Relaxed point defects in WMgFe2Sr6O14 (C2)

Each is one defect in a periodic cell, named by the atoms that it adds and removes. Nearby atoms may have rearranged, and its site needn't be the most stable one. Unless it was free, the lattice is the bulk crystal's, which may come from another functional.

One O vacancy (Fe8Mg4O55Sr24W4, net moment 34 μB), relaxed in r2SCAN+U:
95
Lattice="10.9918 0 -0.0028 2.7466 -10.2622 5.4921 -2.7466 -10.2622 -5.4921" pbc="T T T"
Sr 5.492 -10.321 -5.351
O 6.797 -8.263 -4.275
O 1.315 -8.247 -4.294
O -1.373 -12.228 -4.145
O 1.37 -12.226 -4.117
O 4.124 -12.189 -4.142
O 6.859 -12.193 -4.116
O -1.533 -8.243 -4.064
O 3.973 -8.282 -4.049
O 5.489 -14.126 -2.756
Fe 0.002 -12.216 -2.759
O 0 -10.371 -2.773
Mg 0.005 -8.182 -2.765
O 0.008 -14.127 -2.738
Sr 2.749 -13.973 -2.747
Sr 8.245 -13.958 -2.749
Fe 5.496 -12.217 -2.735
Sr 2.748 -10.354 -2.746
O 5.499 -10.371 -2.722
Sr 8.245 -10.352 -2.748
Mg 5.492 -8.182 -2.729
Sr 2.748 -6.392 -2.747
Sr 8.244 -6.412 -2.749
O 0.034 -6.129 -2.746
O 5.463 -6.129 -2.748
O 1.375 -12.189 -1.351
O 4.128 -12.226 -1.377
O 6.869 -12.229 -1.351
O 9.631 -12.193 -1.381
O 1.524 -8.283 -1.444
O 7.03 -8.243 -1.43
O 9.692 -8.264 -1.222
O 4.182 -8.248 -1.2
O 10.949 -16.569 -0.067
Sr 0.006 -10.321 -0.143
Sr 0.004 -6.381 -0.053
O 5.575 -3.96 -0.056
O 10.907 -3.957 -0.077
O 0.019 -20.457 0.031
O 5.457 -20.458 0.012
W 5.509 -18.554 -0.015
W 10.982 -18.556 -0.019
Sr 2.74 -16.661 0.003
O 5.555 -16.561 -0.041
Sr -0.004 -13.954 -0.008
Sr 5.504 -13.951 0.009
Fe 2.74 -12.296 0.007
Fe 8.258 -12.295 0.01
Sr 5.499 -10.351 -0.024
O 2.789 -10.197 -0.013
O 8.224 -10.196 -0.033
W 2.735 -8.292 0.013
W 8.254 -8.295 0.014
Sr 5.504 -6.399 -0.006
O 2.689 -6.299 0.038
Sr 2.74 -3.688 -0.01
Sr 8.248 -3.692 0.006
Fe 5.504 -2.034 -0.008
Fe 10.978 -2.033 -0.015
Sr 2.745 -0.088 0.023
Sr 8.239 -16.643 0.05
O 2.67 -14.222 0.055
O 8.328 -14.219 0.072
O 8.286 -6.308 0.061
O 1.263 -8.382 1.234
O 6.8 -8.276 1.224
O 4.12 -12.215 1.349
O 6.871 -12.204 1.38
O 1.317 -12.028 1.437
O 9.687 -12.027 1.416
O 9.479 -8.38 1.48
O 3.948 -8.247 1.464
O 10.991 -14.24 2.744
O 5.495 -14.137 2.745
Sr 2.742 -13.996 2.74
Fe 10.991 -12.323 2.744
Fe 5.495 -12.225 2.745
O 5.495 -10.374 2.745
Sr 2.889 -10.334 2.745
Sr 8.101 -10.335 2.745
Mg 5.495 -8.168 2.745
Mg 10.991 -8.004 2.743
Sr 8.213 -6.358 2.733
O 5.495 -6.111 2.745
O 10.991 -6.069 2.742
Sr 8.248 -13.995 2.751
Sr 2.777 -6.357 2.757
O 12.503 -8.379 4.007
O 7.042 -8.247 4.027
O 4.119 -12.204 4.11
O 6.87 -12.214 4.142
O 9.673 -12.028 4.054
O 12.295 -12.026 4.072
O 9.728 -8.38 4.257
O 4.191 -8.275 4.266
